Relaxed point defects in ZnTiNb2O8 (C2/c)

Each is one defect in a periodic cell, named by the atoms that it adds and removes. Nearby atoms may have rearranged, and its site needn't be the most stable one. Unless it was free, the lattice is the bulk crystal's, which may come from another functional.

One interstitial Ti atom (Nb16O64Ti9Zn8, charge +3, atomic moments summing to 0.9 μB), loosely relaxed in r2SCAN:
97
Lattice="0.0789 0 -9.9653 9.3804 0 -4.893 0 -11.3836 0" pbc="T T T"
Ti 9.429 -9.486 -13.615
Nb 7.174 -6.722 -13.635
Zn 9.399 -3.894 -13.633
O 8.181 -10.637 -12.817
O 8.365 -7.925 -12.825
O 8.113 -5.079 -12.726
O 8.364 -2.09 -12.734
O 5.831 -3.509 -12.058
O 5.824 -9.049 -11.969
O 5.978 -6.309 -11.995
O 6.075 -0.532 -12.025
Nb 2.448 -10.314 -11.194
Nb 7.034 -10.234 -11.189
Ti 4.735 -7.445 -11.244
Zn 4.737 -1.845 -11.235
Zn 9.42 -7.477 -11.132
Nb 7.115 -4.573 -11.137
Ti 9.427 -1.891 -11.131
O 3.525 -6.339 -10.36
O 3.658 -9.106 -10.33
O 8.082 -6.24 -10.252
O 3.687 -3.493 -10.288
O 8.318 -3.362 -10.308
O 8.218 -0.587 -10.35
O 8.322 -9.2 -10.234
O 3.384 -0.599 -10.23
O 1.392 -5.089 -9.618
O 1.082 -2.254 -9.628
O 1.264 -10.741 -9.515
O 5.993 -10.608 -9.518
O 1.15 -7.944 -9.532
O 5.77 -7.767 -9.542
O 5.96 -4.933 -9.499
O 5.853 -2.088 -9.448
Ti 4.718 -9.175 -8.683
Nb 2.294 -6.688 -8.745
Ti 4.734 -3.805 -8.684
Nb 2.135 -1.077 -8.682
Nb 7.328 -1.07 -8.696
Zn 4.732 -0.516 -8.684
Nb 7.164 -6.692 -8.627
O 8.203 -10.733 -7.851
O 3.483 -10.596 -7.854
O 3.503 -4.929 -7.872
O 3.614 -2.085 -7.924
O 8.314 -7.942 -7.838
O 3.696 -7.749 -7.826
O 8.073 -5.092 -7.757
O 8.384 -2.249 -7.746
O 1.145 -9.2 -7.134
O 1.38 -6.237 -7.116
O 5.78 -3.492 -7.082
O 1.153 -3.356 -7.065
O 6.082 -0.596 -7.14
O 5.811 -9.098 -7.042
O 5.944 -6.336 -7.009
O 1.252 -0.586 -7.024
Nb 7.012 -10.31 -6.176
Nb 2.427 -10.236 -6.176
Zn 9.384 -7.491 -6.151
Nb 2.353 -4.573 -6.231
Nb 7.062 -4.58 -6.155
Ti 9.382 -1.827 -6.151
Ti 4.732 -7.447 -6.129
Zn 4.732 -1.846 -6.135
O 3.636 -9.044 -5.405
O 3.489 -6.307 -5.374
O 8.275 -3.413 -5.362
O 3.392 -0.532 -5.35
O 8.306 -9.242 -5.28
O 8.062 -6.244 -5.261
O 3.637 -3.507 -5.312
O 8.146 -0.672 -5.349
O 6.005 -10.771 -4.608
O 1.287 -10.634 -4.556
O 5.788 -7.802 -4.582
O 1.352 -5.078 -4.644
O 1.104 -2.089 -4.637
O 1.102 -7.922 -4.549
O 5.919 -4.984 -4.523
O 5.793 -2.236 -4.461
Ti 0.034 -9.483 -3.753
Zn 4.687 -9.511 -3.704
Nb 2.293 -6.721 -3.738
Zn 0.067 -3.893 -3.734
Ti 4.697 -3.833 -3.704
Nb 2.42 -1.026 -3.738
Nb 6.972 -1.026 -3.665
O 3.472 -4.985 -2.884
O 3.598 -2.236 -2.943
O 3.377 -10.772 -2.801
O 3.597 -7.807 -2.82
O 1.083 -9.234 -2.128
O 1.33 -6.244 -2.144
O 1.239 -0.673 -2.06
O 1.116 -3.412 -2.044
Nb 2.33 -4.579 -1.255

One interstitial Nb atom (Nb17O64Ti8Zn8, charge +5), loosely relaxed in r2SCAN:
97
Lattice="0.0789 0 -9.9653 9.3804 0 -4.893 0 -11.3836 0" pbc="T T T"
Nb 7.206 -6.719 -13.632
Zn 9.392 -3.89 -13.63
O 8.2 -10.643 -12.836
O 8.372 -7.939 -12.812
O 8.119 -5.082 -12.726
O 8.368 -2.093 -12.73
O 5.834 -3.5 -12.069
O 5.822 -9.047 -11.954
O 5.979 -6.289 -12.013
O 6.085 -0.53 -12.019
Nb 7.077 -10.239 -11.264
Ti 4.73 -7.406 -11.298
Zn 4.738 -1.852 -11.238
Zn 9.424 -7.457 -11.131
Nb 7.117 -4.554 -11.145
Ti 9.419 -1.877 -11.129
O 3.53 -6.337 -10.356
O 3.643 -9.11 -10.348
O 8.082 -6.233 -10.261
O 3.686 -3.493 -10.284
O 8.316 -3.344 -10.309
O 8.215 -0.586 -10.339
O 8.308 -9.215 -10.233
O 3.381 -0.598 -10.222
O 5.777 -7.758 -9.559
O 1.381 -5.082 -9.625
O 1.077 -2.261 -9.631
O 1.271 -10.736 -9.523
O 5.978 -10.599 -9.519
O 1.162 -7.936 -9.519
O 5.969 -4.936 -9.507
O 5.864 -2.099 -9.457
Nb 2.269 -6.633 -8.755
Ti 0.094 -9.47 -8.719
Nb 4.735 -9.212 -8.678
Ti 4.732 -3.82 -8.684
Nb 2.123 -1.092 -8.683
Nb 7.33 -1.088 -8.684
Zn 4.726 -0.593 -8.694
Ti 9.376 -9.47 -8.646
Nb 7.199 -6.635 -8.617
O 3.496 -4.935 -7.865
O 3.599 -2.099 -7.919
O 8.195 -10.734 -7.842
O 3.494 -10.597 -7.848
O 8.307 -7.935 -7.85
O 3.693 -7.757 -7.814
O 8.085 -5.082 -7.749
O 8.386 -2.256 -7.743
O 6.078 -0.596 -7.151
O 1.158 -9.214 -7.133
O 1.383 -6.232 -7.11
O 5.781 -3.491 -7.089
O 1.149 -3.342 -7.066
O 5.831 -9.107 -7.02
O 5.937 -6.335 -7.016
O 1.247 -0.585 -7.029
Nb 2.344 -4.553 -6.225
Ti 9.384 -1.849 -6.152
Nb 7.063 -10.348 -6.127
Nb 2.391 -10.239 -6.104
Zn 9.385 -7.48 -6.149
Ti 4.74 -7.401 -6.069
Nb 7.048 -4.568 -6.143
Zn 4.727 -1.844 -6.138
O 3.642 -9.043 -5.42
O 3.486 -6.287 -5.356
O 8.272 -3.403 -5.361
O 8.14 -0.672 -5.351
O 3.378 -0.529 -5.351
O 8.32 -9.233 -5.272
O 8.062 -6.243 -5.266
O 3.633 -3.498 -5.307
O 6.006 -10.78 -4.602
O 1.095 -7.938 -4.557
O 5.795 -7.807 -4.568
O 1.344 -5.081 -4.648
O 1.099 -2.098 -4.643
O 1.268 -10.643 -4.533
O 5.919 -4.994 -4.529
O 5.79 -2.249 -4.471
Zn 4.692 -9.501 -3.704
Nb 2.265 -6.719 -3.737
Zn 0.073 -3.888 -3.74
Ti 4.694 -3.846 -3.708
Nb 2.418 -1.058 -3.74
Nb 6.965 -1.055 -3.665
O 3.468 -4.992 -2.882
O 3.599 -2.248 -2.937
O 3.379 -10.782 -2.802
O 3.589 -7.809 -2.834
O 1.067 -9.234 -2.126
O 1.325 -6.243 -2.14
O 1.246 -0.673 -2.056
O 1.116 -3.401 -2.047
Nb 2.334 -10.345 -1.272
Nb 2.34 -4.569 -1.269

One interstitial Nb atom (Nb17O64Ti8Zn8, charge +4, atomic moments summing to 0.9 μB), loosely relaxed in r2SCAN:
97
Lattice="0.0789 0 -9.9653 9.3804 0 -4.893 0 -11.3836 0" pbc="T T T"
Nb 7.198 -6.718 -13.631
Zn 9.396 -3.887 -13.63
O 8.194 -10.642 -12.828
O 8.364 -7.936 -12.805
O 8.118 -5.078 -12.725
O 8.369 -2.093 -12.731
O 5.833 -3.503 -12.066
O 5.978 -6.293 -12.009
O 6.083 -0.536 -12.02
O 5.811 -9.051 -11.948
Ti 4.727 -7.418 -11.289
Nb 7.068 -10.236 -11.245
Zn 4.738 -1.849 -11.239
Zn 9.422 -7.459 -11.132
Nb 7.116 -4.56 -11.142
Ti 9.422 -1.881 -11.131
O 3.611 -9.098 -10.361
O 3.523 -6.337 -10.361
O 8.087 -6.227 -10.259
O 3.688 -3.494 -10.287
O 8.318 -3.35 -10.309
O 8.22 -0.589 -10.346
O 8.304 -9.206 -10.229
O 3.383 -0.603 -10.226
O 5.771 -7.725 -9.563
O 1.386 -5.079 -9.62
O 1.082 -2.257 -9.63
O 1.263 -10.743 -9.515
O 5.998 -10.63 -9.517
O 1.146 -7.932 -9.522
O 5.967 -4.93 -9.505
O 5.867 -2.105 -9.455
Ti 0.085 -9.473 -8.727
Nb 4.73 -9.215 -8.683
Nb 2.279 -6.652 -8.748
Ti 4.733 -3.814 -8.684
Nb 2.128 -1.082 -8.679
Nb 7.332 -1.079 -8.69
Zn 4.73 -0.596 -8.693
Ti 9.382 -9.471 -8.641
Nb 7.186 -6.652 -8.623
O 8.204 -10.739 -7.852
O 3.472 -10.628 -7.853
O 3.497 -4.929 -7.866
O 3.6 -2.103 -7.919
O 8.319 -7.931 -7.847
O 3.695 -7.718 -7.804
O 8.08 -5.079 -7.752
O 8.384 -2.256 -7.743
O 1.161 -9.205 -7.139
O 1.377 -6.226 -7.11
O 5.779 -3.492 -7.084
O 1.152 -3.345 -7.065
O 6.079 -0.6 -7.148
O 5.856 -9.093 -7.008
O 5.944 -6.334 -7.007
O 1.245 -0.587 -7.024
Nb 2.347 -4.559 -6.228
Ti 9.384 -1.843 -6.151
Nb 7.049 -10.34 -6.138
Nb 2.398 -10.236 -6.123
Zn 9.383 -7.484 -6.149
Ti 4.74 -7.415 -6.081
Nb 7.053 -4.572 -6.146
Zn 4.727 -1.844 -6.134
O 3.651 -9.047 -5.424
O 3.488 -6.291 -5.359
O 8.273 -3.407 -5.359
O 3.382 -0.534 -5.353
O 8.316 -9.233 -5.273
O 8.066 -6.241 -5.262
O 3.633 -3.502 -5.307
O 8.146 -0.677 -5.345
O 6.006 -10.783 -4.589
O 1.102 -7.933 -4.566
O 5.792 -7.803 -4.558
O 1.346 -5.077 -4.646
O 1.099 -2.094 -4.641
O 1.273 -10.64 -4.543
O 5.92 -4.991 -4.527
O 5.79 -2.249 -4.468
Zn 4.69 -9.514 -3.704
Nb 2.27 -6.718 -3.739
Zn 0.071 -3.886 -3.738
Ti 4.695 -3.844 -3.705
Nb 2.424 -1.047 -3.74
Nb 6.963 -1.046 -3.666
O 3.469 -4.99 -2.881
O 3.598 -2.249 -2.94
O 3.378 -10.783 -2.819
O 3.593 -7.805 -2.844
O 1.072 -9.229 -2.132
O 1.323 -6.241 -2.142
O 1.24 -0.677 -2.063
O 1.117 -3.406 -2.045
Nb 2.34 -10.342 -1.265
Nb 2.337 -4.573 -1.261

O in place of one Zn atom (Nb16O65Ti8Zn7, charge +2), loosely relaxed in r2SCAN:
96
Lattice="0.0789 0 -9.9653 9.3804 0 -4.893 0 -11.3836 0" pbc="T T T"
Ti 9.434 -9.545 -13.597
O 8.794 -3.631 -13.322
O 8.374 -7.907 -12.855
O 8.223 -10.749 -12.809
O 8.285 -4.704 -12.784
O 8.304 -2.474 -12.761
O 6.14 -0.658 -12.053
O 5.896 -9.134 -11.977
O 6.115 -6.312 -11.994
O 5.852 -3.584 -12.033
Ti 4.789 -7.515 -11.162
Nb 2.462 -10.302 -11.141
Nb 7.075 -10.331 -11.143
Zn 9.4 -7.527 -11.132
Zn 4.757 -1.829 -11.138
Nb 6.961 -4.586 -10.889
O 3.706 -9.109 -10.406
O 3.578 -6.393 -10.344
O 8.071 -6.237 -10.267
O 3.666 -3.546 -10.26
O 8.372 -3.469 -10.321
O 8.201 -0.736 -10.333
O 3.427 -0.578 -10.279
O 8.361 -9.243 -10.241
O 6.071 -10.835 -9.569
O 5.854 -7.856 -9.578
O 1.422 -5.161 -9.617
O 1.14 -2.095 -9.631
O 1.296 -10.694 -9.531
O 1.158 -7.988 -9.542
O 5.868 -2.35 -9.498
O 5.897 -5.044 -9.394
Zn 4.719 -9.582 -8.705
Nb 2.29 -6.737 -8.747
Nb 2.407 -1.08 -8.694
Nb 7.031 -1.12 -8.684
Nb 7.139 -6.813 -8.625
Ti 4.614 -3.803 -8.607
O 8.203 -10.72 -7.852
O 3.656 -2.249 -7.878
O 3.401 -10.811 -7.805
O 8.329 -7.996 -7.814
O 3.636 -7.836 -7.825
O 8.08 -5.141 -7.755
O 3.488 -5.03 -7.839
O 8.345 -2.149 -7.762
O 1.116 -9.248 -7.125
O 1.343 -6.276 -7.101
O 5.764 -3.576 -7.052
O 6.07 -0.61 -7.075
O 5.799 -9.147 -7.018
O 5.963 -6.419 -7.004
O 1.242 -0.688 -7.049
O 1.231 -3.347 -6.91
Nb 7.073 -10.297 -6.293
Ti 4.638 -7.558 -6.279
Nb 2.426 -10.323 -6.222
Nb 2.309 -4.653 -6.206
Nb 7.077 -4.65 -6.174
Zn 4.71 -1.847 -6.187
Zn 9.388 -7.517 -6.136
Ti 0.171 -1.881 -6.087
O 8.216 -3.352 -5.482
O 3.623 -9.129 -5.414
O 3.517 -6.4 -5.352
O 3.661 -3.597 -5.274
O 8.176 -0.65 -5.324
O 3.387 -0.605 -5.306
O 8.271 -9.25 -5.25
O 8.073 -6.266 -5.229
O 5.96 -10.801 -4.627
O 1.272 -10.716 -4.565
O 5.782 -7.932 -4.62
O 1.364 -5.128 -4.584
O 1.118 -7.957 -4.534
O 5.788 -2.273 -4.477
O 1.122 -2.121 -4.544
O 6.015 -5.025 -4.441
Ti 0.09 -9.545 -3.763
Nb 6.849 -0.907 -3.817
Zn 4.662 -9.506 -3.684
Nb 6.979 -6.853 -3.742
Nb 2.325 -6.772 -3.714
Zn 0.047 -3.892 -3.699
Ti 4.659 -3.878 -3.688
Nb 2.486 -1.029 -3.646
O 3.486 -5.025 -2.852
O 3.647 -2.279 -2.881
O 3.402 -10.801 -2.799
O 3.676 -7.814 -2.811
O 1.118 -9.242 -2.148
O 1.351 -6.293 -2.116
O 1.25 -0.655 -2.066
O 1.095 -3.418 -2.03
Nb 2.266 -4.62 -1.203
Ti 0.041 -1.832 -1.227

O in place of one Zn atom (Nb16O65Ti8Zn7, charge -2), loosely relaxed in r2SCAN:
96
Lattice="0.0789 0 -9.9653 9.3804 0 -4.893 0 -11.3836 0" pbc="T T T"
Ti 9.429 -9.578 -13.609
Nb 7.162 -6.76 -13.644
O 8.182 -10.687 -12.781
O 8.34 -7.974 -12.848
O 8.022 -5.174 -12.772
O 8.338 -2.053 -12.675
O 5.833 -3.552 -12.089
O 5.825 -9.134 -11.988
O 5.945 -6.397 -12.013
O 6.05 -0.575 -12.032
Nb 2.456 -10.373 -11.159
Ti 4.763 -7.544 -11.191
Nb 7.163 -4.596 -11.219
Zn 4.722 -1.854 -11.157
Nb 7.006 -10.307 -11.131
Zn 9.402 -7.576 -11.133
Ti 9.354 -1.756 -11.129
O 3.652 -9.146 -10.402
O 3.57 -6.405 -10.383
O 8.416 -3.414 -10.408
O 8.118 -6.275 -10.285
O 3.679 -3.565 -10.289
O 3.392 -0.604 -10.254
O 8.164 -0.617 -10.272
O 8.329 -9.24 -10.238
O 1.438 -5.241 -9.681
O 1.177 -2.106 -9.653
O 5.844 -7.843 -9.598
O 6.021 -10.782 -9.538
O 1.267 -10.725 -9.522
O 1.15 -8.012 -9.547
O 5.997 -5.005 -9.539
O 5.883 -2.283 -9.521
Nb 2.336 -6.801 -8.762
Zn 4.705 -9.532 -8.678
Nb 7.131 -6.744 -8.692
Ti 4.773 -3.872 -8.692
Ti 9.402 -9.55 -8.613
Zn 9.392 -3.824 -8.649
Nb 2.395 -1.129 -8.611
Nb 7.011 -1.076 -8.639
O 3.79 -2.208 -7.964
O 8.317 -7.944 -7.863
O 3.536 -5.029 -7.887
O 3.393 -10.797 -7.794
O 8.155 -10.691 -7.807
O 3.695 -7.86 -7.836
O 8.088 -5.105 -7.785
O 8.33 -2.107 -7.788
O 0.875 -4.13 -7.453
O 1.112 -9.226 -7.125
O 1.423 -6.44 -7.117
O 5.942 -6.387 -7.057
O 5.816 -3.578 -7.102
O 5.805 -9.13 -6.97
O 1.523 -2.895 -7.005
O 6.029 -0.597 -7.037
O 1.215 -0.549 -7.042
Nb 2.323 -4.697 -6.28
Nb 2.416 -10.298 -6.205
Nb 6.991 -10.325 -6.16
Ti 4.725 -7.517 -6.227
Zn 4.687 -1.862 -6.17
Nb 7.124 -4.634 -6.143
Ti 9.374 -1.894 -6.071
O 8.239 -3.366 -5.46
O 3.614 -9.093 -5.407
O 3.472 -6.339 -5.421
O 8.289 -9.256 -5.25
O 8.049 -6.316 -5.306
O 3.641 -3.537 -5.323
O 8.146 -0.676 -5.303
O 3.357 -0.576 -5.313
O 1.347 -5.088 -4.661
O 5.999 -10.79 -4.56
O 1.245 -10.678 -4.554
O 5.742 -7.814 -4.612
O 1.059 -2.088 -4.598
O 1.109 -7.955 -4.525
O 5.906 -5.014 -4.549
O 5.771 -2.257 -4.48
Zn 4.666 -9.532 -3.712
Nb 2.321 -6.754 -3.748
Ti 4.652 -3.865 -3.749
Nb 2.373 -1.079 -3.69
Nb 6.969 -1.071 -3.67
O 3.452 -5.018 -2.903
O 3.59 -2.271 -2.905
O 3.358 -10.8 -2.813
O 3.598 -7.841 -2.843
O 1.323 -6.294 -2.17
O 1.067 -9.277 -2.124
O 1.079 -3.443 -2.054
O 1.22 -0.695 -2.069
Zn 0.012 -7.549 -1.27
Nb 2.279 -4.633 -1.219

O in place of one Zn atom (Nb16O65Ti8Zn7, charge -4), loosely relaxed in r2SCAN:
96
Lattice="0.0789 0 -9.9653 9.3804 0 -4.893 0 -11.3836 0" pbc="T T T"
Ti 9.437 -9.509 -13.611
Nb 7.208 -6.593 -13.479
O 9.198 -4.152 -13.416
O 8.188 -10.63 -12.803
O 8.39 -7.917 -12.812
O 8.27 -4.992 -12.847
O 8.327 -1.928 -12.708
O 5.856 -3.563 -12.091
O 5.817 -6.421 -11.974
O 6.032 -0.556 -12.044
O 5.847 -9.159 -11.938
Nb 7.074 -4.85 -11.276
Nb 2.459 -10.387 -11.179
Ti 9.342 -2.043 -11.169
Zn 4.743 -1.86 -11.153
Nb 7.056 -10.336 -11.119
Ti 4.708 -7.62 -11.135
O 8.394 -3.496 -10.452
O 3.643 -9.173 -10.363
O 3.581 -6.425 -10.342
O 8.113 -6.35 -10.265
O 3.701 -3.557 -10.297
O 8.169 -0.672 -10.317
O 3.416 -0.588 -10.274
O 8.359 -9.249 -10.223
O 1.523 -5.211 -9.669
O 1.169 -2.091 -9.658
O 5.837 -7.868 -9.55
O 6.045 -10.772 -9.526
O 1.272 -10.686 -9.521
O 1.167 -7.962 -9.507
O 5.979 -5.03 -9.451
O 5.846 -2.269 -9.486
Nb 2.373 -6.76 -8.695
Ti 4.802 -3.866 -8.674
Zn 9.388 -3.842 -8.68
Nb 7.053 -1.071 -8.695
Zn 4.712 -9.513 -8.648
Nb 7.106 -6.756 -8.645
Nb 2.39 -1.098 -8.63
O 3.519 -5.019 -7.87
O 3.689 -2.238 -7.914
O 3.422 -10.795 -7.807
O 8.188 -10.682 -7.821
O 8.328 -7.938 -7.84
O 3.679 -7.838 -7.794
O 8.092 -5.1 -7.803
O 8.366 -2.082 -7.831
O 1.134 -9.239 -7.105
O 1.382 -6.282 -7.093
O 5.786 -3.59 -7.08
O 1.281 -0.645 -7.052
O 6.067 -0.587 -7.054
O 5.827 -9.127 -6.981
O 5.945 -6.388 -7.021
O 1.385 -3.247 -6.844
Nb 2.423 -10.362 -6.213
Nb 7.024 -10.319 -6.181
Zn 0.089 -7.57 -6.229
Nb 2.381 -4.63 -6.24
Zn 4.742 -1.878 -6.2
Ti 4.789 -7.556 -6.099
Zn 9.383 -7.507 -6.116
Nb 7.149 -4.687 -6.134
Ti 9.37 -1.894 -6.087
O 8.158 -3.267 -5.585
O 3.628 -9.148 -5.423
O 8.312 -9.233 -5.263
O 3.511 -6.382 -5.344
O 8.082 -6.248 -5.31
O 3.686 -3.561 -5.287
O 3.394 -0.602 -5.31
O 8.164 -0.631 -5.324
O 6.004 -10.745 -4.582
O 5.783 -7.804 -4.571
O 1.364 -5.098 -4.621
O 1.071 -2.082 -4.571
O 1.26 -10.683 -4.545
O 1.127 -7.954 -4.518
O 5.95 -4.979 -4.499
O 5.766 -2.228 -4.472
Ti 0.051 -9.53 -3.717
Zn 4.709 -9.476 -3.693
Nb 2.329 -6.739 -3.728
Ti 4.698 -3.843 -3.675
Nb 2.376 -1.079 -3.702
Nb 6.952 -1.008 -3.696
O 3.473 -5.022 -2.89
O 3.594 -2.265 -2.89
O 3.376 -10.778 -2.826
O 3.581 -7.869 -2.817
O 1.078 -9.255 -2.114
O 1.337 -6.289 -2.138
O 1.243 -0.671 -2.071
O 1.074 -3.435 -2.046
Nb 2.301 -4.621 -1.218

O in place of one Zn atom (Nb16O65Ti8Zn7, charge +1, atomic moments summing to 0.9 μB), loosely relaxed in r2SCAN:
96
Lattice="0.0789 0 -9.9653 9.3804 0 -4.893 0 -11.3836 0" pbc="T T T"
Ti 9.436 -9.541 -13.601
O 8.738 -3.651 -13.293
O 8.367 -7.902 -12.853
O 8.228 -10.749 -12.811
O 8.274 -4.74 -12.685
O 8.308 -2.437 -12.711
O 6.131 -0.648 -12.059
O 5.894 -9.136 -11.983
O 6.098 -6.311 -11.984
O 5.854 -3.579 -12.031
Nb 2.465 -10.31 -11.158
Ti 4.791 -7.511 -11.164
Nb 7.079 -10.327 -11.148
Zn 9.393 -7.514 -11.13
Zn 4.756 -1.834 -11.143
Nb 6.968 -4.553 -10.871
O 3.7 -9.116 -10.414
O 8.201 -0.722 -10.35
O 3.578 -6.397 -10.345
O 8.06 -6.228 -10.26
O 3.667 -3.551 -10.259
O 8.363 -3.452 -10.276
O 3.431 -0.58 -10.284
O 8.362 -9.235 -10.247
O 6.069 -10.827 -9.58
O 5.852 -7.861 -9.58
O 1.424 -5.163 -9.617
O 1.137 -2.095 -9.638
O 1.297 -10.689 -9.535
O 1.151 -7.98 -9.539
O 5.875 -2.365 -9.516
O 5.884 -5.06 -9.386
Zn 4.722 -9.577 -8.71
Nb 2.287 -6.735 -8.736
Nb 2.4 -1.08 -8.705
Nb 7.04 -1.119 -8.699
Nb 7.134 -6.811 -8.619
Ti 4.63 -3.806 -8.597
O 8.196 -10.707 -7.857
O 3.649 -2.246 -7.885
O 3.401 -10.807 -7.809
O 8.334 -7.988 -7.819
O 3.643 -7.839 -7.827
O 8.074 -5.145 -7.76
O 3.485 -5.029 -7.84
O 8.375 -2.099 -7.819
O 1.116 -9.253 -7.125
O 1.36 -6.292 -7.091
O 5.76 -3.565 -7.061
O 1.246 -0.688 -7.054
O 6.074 -0.612 -7.081
O 5.799 -9.152 -7.011
O 5.954 -6.43 -7.005
O 1.235 -3.352 -6.877
Nb 7.063 -10.31 -6.284
Ti 4.644 -7.56 -6.275
Nb 2.431 -10.327 -6.221
Nb 2.32 -4.651 -6.201
Nb 7.087 -4.639 -6.159
Zn 4.712 -1.844 -6.192
Zn 9.379 -7.513 -6.134
Ti 0.165 -1.886 -6.108
O 8.212 -3.339 -5.577
O 3.625 -9.131 -5.412
O 8.272 -9.257 -5.254
O 3.519 -6.404 -5.347
O 3.666 -3.591 -5.269
O 8.18 -0.657 -5.325
O 3.389 -0.601 -5.311
O 8.071 -6.265 -5.221
O 5.975 -10.816 -4.622
O 1.269 -10.712 -4.567
O 5.785 -7.924 -4.612
O 1.368 -5.13 -4.58
O 1.13 -2.116 -4.555
O 1.117 -7.954 -4.538
O 5.799 -2.28 -4.482
O 6 -5.027 -4.441
Ti 0.087 -9.544 -3.763
Nb 6.871 -0.936 -3.799
Zn 4.67 -9.516 -3.689
Nb 2.324 -6.775 -3.713
Nb 6.978 -6.83 -3.732
Zn 0.045 -3.9 -3.688
Ti 4.669 -3.887 -3.687
Nb 2.472 -1.045 -3.651
O 3.486 -5.028 -2.852
O 3.654 -2.277 -2.885
O 3.402 -10.797 -2.808
O 3.675 -7.816 -2.812
O 1.114 -9.242 -2.151
O 1.349 -6.297 -2.116
O 1.259 -0.664 -2.072
O 1.11 -3.422 -2.04
Nb 2.273 -4.626 -1.199
Ti 0.02 -1.856 -1.235

O in place of one Zn atom (Nb16O65Ti8Zn7, charge -1, atomic moments summing to 0.9 μB), loosely relaxed in r2SCAN:
96
Lattice="0.0789 0 -9.9653 9.3804 0 -4.893 0 -11.3836 0" pbc="T T T"
Ti 9.435 -9.578 -13.598
Nb 7.168 -6.76 -13.644
O 8.353 -7.969 -12.85
O 8.192 -10.693 -12.776
O 8.049 -5.165 -12.762
O 8.349 -2.063 -12.672
O 5.83 -3.547 -12.074
O 5.819 -9.118 -11.992
O 5.95 -6.379 -12.02
O 6.06 -0.573 -12.04
Ti 4.771 -7.526 -11.188
Nb 7.185 -4.599 -11.208
Zn 4.739 -1.852 -11.182
Nb 6.988 -10.303 -11.145
Zn 9.401 -7.578 -11.133
Ti 9.335 -1.681 -11.119
O 3.645 -9.121 -10.409
O 3.558 -6.389 -10.389
O 8.42 -3.403 -10.42
O 8.322 -9.235 -10.252
O 8.112 -6.267 -10.28
O 3.671 -3.551 -10.289
O 3.431 -0.571 -10.302
O 8.146 -0.602 -10.264
O 1.284 -10.702 -9.553
O 1.145 -8.011 -9.553
O 5.838 -7.824 -9.599
O 1.44 -5.223 -9.642
O 1.182 -2.091 -9.631
O 6.021 -10.772 -9.543
O 5.987 -4.993 -9.536
O 5.84 -2.262 -9.494
Nb 2.345 -6.823 -8.767
Zn 4.714 -9.511 -8.692
Nb 7.128 -6.725 -8.681
Ti 4.78 -3.859 -8.698
Zn 9.386 -3.805 -8.658
Nb 2.449 -1.05 -8.691
Ti 9.376 -9.552 -8.646
Nb 6.99 -1.064 -8.613
O 8.302 -7.939 -7.872
O 3.531 -5.037 -7.9
O 3.675 -2.243 -7.922
O 3.411 -10.777 -7.805
O 8.147 -10.691 -7.807
O 3.708 -7.856 -7.834
O 8.079 -5.083 -7.782
O 8.325 -2.101 -7.783
O 0.923 -4.099 -7.567
O 1.117 -9.259 -7.127
O 1.457 -6.488 -7.101
O 5.8 -3.562 -7.097
O 1.246 -0.602 -7.069
O 5.813 -9.13 -6.971
O 5.935 -6.384 -7.047
O 6.009 -0.596 -7.03
O 1.432 -3.08 -6.89
Nb 2.427 -10.321 -6.199
Ti 4.762 -7.559 -6.23
Zn 9.361 -7.56 -6.16
Nb 2.429 -4.821 -6.222
Zn 4.68 -1.878 -6.17
Nb 7 -10.326 -6.146
Nb 7.123 -4.619 -6.142
O 3.616 -9.107 -5.411
O 3.501 -6.359 -5.382
O 8.241 -3.36 -5.435
O 8.292 -9.25 -5.251
O 8.043 -6.299 -5.307
O 3.656 -3.597 -5.324
O 8.148 -0.672 -5.309
O 3.356 -0.591 -5.317
O 1.317 -5.103 -4.689
O 6.006 -10.799 -4.556
O 1.225 -10.689 -4.569
O 5.76 -7.827 -4.604
O 1.062 -2.089 -4.631
O 1.107 -7.953 -4.528
O 5.916 -5.013 -4.534
O 5.764 -2.267 -4.477
Zn 4.672 -9.538 -3.713
Nb 2.294 -6.765 -3.708
Ti 4.674 -3.879 -3.704
Nb 2.367 -1.08 -3.692
Nb 6.983 -1.085 -3.679
O 3.431 -5.017 -2.895
O 3.587 -2.277 -2.924
O 3.345 -10.792 -2.838
O 3.591 -7.846 -2.837
O 1.058 -9.248 -2.151
O 1.302 -6.29 -2.145
O 1.073 -3.434 -2.052
O 1.224 -0.687 -2.068
Nb 2.365 -10.32 -1.234
Nb 2.27 -4.62 -1.203
Ti 0.011 -1.892 -1.172
